Relaxed point defects in TaSc4C4 (R-3m)

Each is one defect in a periodic cell, named by the atoms that it adds and removes. Nearby atoms may have rearranged, and its site needn't be the most stable one. Unless it was free, the lattice is the bulk crystal's, which may come from another functional.

One interstitial He atom (C28HeSc28Ta7, net moment 0.9 μB), relaxed in r2SCAN with the lattice free:
64
Lattice="8.1987 2.8402 0.002 1.6398 8.5203 0.0009 -16.3947 -18.9333 13.7279" pbc="T T T"
C 1.638 0.947 1.195
C 4.919 0.946 1.196
C 0.002 3.786 1.195
C 3.279 3.783 1.195
C 6.56 3.785 1.196
C 1.639 6.624 1.196
C 4.919 6.625 1.188
Sc -1.64 -0.949 2.603
Sc 1.641 -0.948 2.581
Sc 0.003 1.894 2.59
Sc 3.275 1.893 2.59
Sc 1.64 4.727 2.59
Sc 4.918 4.733 2.582
Sc 6.558 7.57 2.583
C 1.65 -2.848 4.021
C 3.268 -0.008 4.022
C -1.641 2.851 4.021
C -1.642 -2.838 4.057
C -3.276 -0.002 4.056
C -0.003 -0.006 4.057
C 1.639 2.838 4.067
Sc -4.92 -4.736 5.093
Sc -1.648 -4.727 5.109
Sc -3.325 -1.918 5.07
Sc 0.041 -1.923 5.071
Sc 1.635 0.934 5.11
Sc -1.639 0.995 5.07
Sc 3.29 3.787 5.11
He -1.635 -0.948 7.116
Sc -9.79 -11.331 8.597
Sc -8.194 -8.521 8.566
Sc -4.962 -8.497 8.598
Sc -6.544 -5.671 8.562
Sc -3.289 -5.676 8.563
Sc -4.912 -2.855 8.562
Sc -1.632 -2.893 8.599
C -8.179 -10.405 9.641
C -4.911 -10.418 9.607
C -9.834 -7.592 9.641
C -6.57 -7.565 9.642
C -3.28 -7.575 9.607
C -8.193 -4.729 9.607
C -4.915 -4.734 9.65
Sc -13.118 -15.152 11.081
Sc -11.474 -12.308 11.058
Sc -8.19 -12.309 11.083
Sc -9.836 -9.465 11.082
Sc -6.557 -9.47 11.083
Sc -8.192 -6.628 11.083
Sc -4.917 -6.622 11.084
C -11.475 -14.201 12.472
C -8.197 -14.2 12.478
C -13.114 -11.361 12.472
C -9.835 -11.361 12.473
C -6.554 -11.36 12.478
C -11.475 -8.523 12.478
C -8.195 -8.521 12.481
Ta -14.755 -16.095 13.7
Ta -11.474 -16.096 13.701
Ta -13.114 -13.253 13.693
Ta -9.837 -13.255 13.694
Ta -11.474 -10.416 13.694
Ta -8.195 -10.413 13.702
Ta -6.558 -7.575 13.703
